Relaxed point defects in Ag2ZnSiTe4 (I-4)

Each is one defect in a periodic cell, named by the atoms that it adds and removes. Nearby atoms may have rearranged, and its site needn't be the most stable one. Unless it was free, the lattice is the bulk crystal's, which may come from another functional.

One interstitial O atom (Ag12OSi6Te24Zn6, charge -2), loosely relaxed in r2SCAN+rVV10:
49
Lattice="-9.4541 3.1514 -5.9082 -3.1514 9.4541 5.9082 3.1514 9.4541 -5.9082" pbc="T T T"
Ag -6.216 12.525 -11.644
Ag -6.402 9.397 -8.641
Te -8.141 7.631 -7.532
Te -4.668 11.205 -7.39
Te -7.918 14.04 -7.442
Zn -6.414 6.579 -6.032
Ag -3.15 9.444 -5.888
Zn -6.343 12.603 -5.907
Zn -0.003 12.633 -5.852
Ag -9.321 15.834 -5.9
Te -7.794 10.953 -4.475
Te -7.617 4.726 -4.432
Te -4.885 7.932 -4.383
Te -1.429 10.99 -4.381
Te -4.936 14.279 -4.434
Te 1.394 7.93 -4.326
Te -7.695 17.379 -4.337
Ag -9.403 6.307 -2.993
Si -6.32 9.499 -3.028
Ag -3.173 12.666 -2.98
Si -6.301 3.172 -2.945
Si -0.061 9.44 -2.904
Ag -9.39 12.545 -2.871
Si 0.017 15.7 -2.928
Si -6.333 15.776 -2.935
Ag -3.106 6.391 -2.839
Ag -3.071 18.967 -2.812
Te -4.89 10.962 -1.614
Te -4.764 4.577 -1.477
Te -7.799 8.069 -1.511
Te -11.087 10.843 -1.452
Te -1.517 14.317 -1.451
Te -7.895 14.449 -1.483
Te -4.774 17.184 -1.505
Te -1.645 8.227 -1.382
Te -1.473 1.703 -1.256
Ag -0.046 6.326 -0.202
Ag -6.291 6.319 0.001
Zn -9.395 9.484 0.043
Ag -6.379 12.702 -0.033
Zn -3.158 15.774 0.031
Zn -3.413 9.789 0.293
Te -1.682 4.815 1.497
O -4.629 10.946 1.455
Te -1.516 11.127 1.548
Te -4.636 14.217 1.509
Te -4.557 7.74 1.576
Te -8.006 11.118 1.558
Si -3.767 11.963 2.383

One interstitial O atom (Ag12OSi6Te24Zn6), loosely relaxed in r2SCAN+rVV10:
49
Lattice="-9.4541 3.1514 -5.9082 -3.1514 9.4541 5.9082 3.1514 9.4541 -5.9082" pbc="T T T"
Ag -6.388 9.237 -8.984
Si -3.157 12.511 -8.894
Ag -6.396 15.785 -8.806
Te -4.618 10.918 -7.6
Te -7.91 13.932 -7.386
Te -8.007 7.75 -7.322
Zn -6.082 12.47 -6.139
Ag -3.117 9.391 -5.867
Zn -6.315 18.916 -5.897
Zn -6.444 6.354 -5.751
Ag -9.392 9.623 -5.818
Te -4.434 14.034 -4.878
Te 1.453 7.854 -4.452
Te -1.281 10.874 -4.468
Te -7.678 17.181 -4.464
Te -4.918 7.973 -4.363
Te -7.607 11.16 -4.417
Te -7.785 4.64 -4.294
O -5.848 14.401 -3.506
Ag -3.022 12.49 -3.125
Si 0.064 9.363 -2.972
Si -6.281 9.575 -2.971
Ag -3.192 18.904 -2.957
Ag -3.232 6.296 -2.879
Ag -9.435 12.669 -2.904
Si -6.466 15.725 -2.789
Te -7.837 8.139 -1.579
Te -1.536 14.318 -1.583
Te -1.498 1.699 -1.519
Te -4.821 4.464 -1.459
Te -1.53 8.042 -1.51
Te -11.071 10.874 -1.519
Te -4.736 10.989 -1.528
Te -4.789 17.124 -1.526
Te -7.98 14.398 -1.285
Ag -6.127 6.575 -0.196
Ag -0.002 12.603 -0.088
Zn -3.062 3.138 -0.004
Zn -3.102 9.561 -0.036
Ag -12.58 12.59 0.005
Ag -6.27 12.668 -0.001
Zn -3.168 15.699 -0.03
Te -7.998 11.089 1.44
Te -1.707 4.84 1.466
Te -4.5 7.922 1.5
Te -1.694 11.147 1.516
Te -4.579 14.15 1.559
Si -3.149 6.317 2.93
Si -3.15 12.618 2.974

One interstitial O atom (Ag12OSi6Te24Zn6, charge -1, atomic moments summing to 0.7 μB), loosely relaxed in r2SCAN+rVV10:
49
Lattice="-9.4541 3.1514 -5.9082 -3.1514 9.4541 5.9082 3.1514 9.4541 -5.9082" pbc="T T T"
Ag -6.376 9.473 -8.759
Si -3.169 12.588 -8.831
Te -4.655 11.142 -7.375
Te -7.872 14.055 -7.449
Te -7.913 7.734 -7.213
Ag -3.08 9.351 -5.964
Ag 3.003 9.489 -5.954
Zn 0.009 12.431 -5.996
Ag -9.404 15.777 -5.99
Zn -6.248 6.273 -5.854
Zn -6.321 12.581 -5.932
Zn -6.365 18.892 -5.863
Te -7.715 4.608 -4.45
Te -4.933 14.259 -4.456
Te -4.884 7.961 -4.368
Te -7.737 11.015 -4.361
Te -1.493 10.981 -4.402
Te 1.351 8.044 -4.337
Te -7.741 17.264 -4.33
Ag -9.45 6.34 -3.071
Ag -3.245 12.616 -3.017
Si -6.335 9.468 -2.937
Si -0.047 9.549 -2.925
Ag -9.531 12.582 -2.872
Si -6.289 15.749 -2.925
Ag -3.235 6.356 -2.816
Ag -3.207 18.926 -2.662
Te -1.499 14.293 -1.675
Te -1.469 1.827 -1.613
Te -7.872 8.047 -1.512
Te -1.543 8.103 -1.462
Te -11.173 10.843 -1.467
Te -4.821 10.896 -1.489
Te -7.832 14.317 -1.493
Te -4.843 4.541 -1.422
Te -4.703 16.977 -1.381
Ag -6.314 6.373 0.023
Ag -0.029 6.397 0.035
Zn -3.207 9.494 0.033
Ag -6.418 12.524 0.025
Zn -2.951 15.48 0.26
Te -1.781 4.777 1.384
O -1.673 14.368 1.379
Te -4.61 7.886 1.546
Te -1.674 11.054 1.461
Te -8.06 10.999 1.595
Te -4.805 14.008 1.674
Si -2.461 13.312 2.318
Si -3.164 6.281 2.861
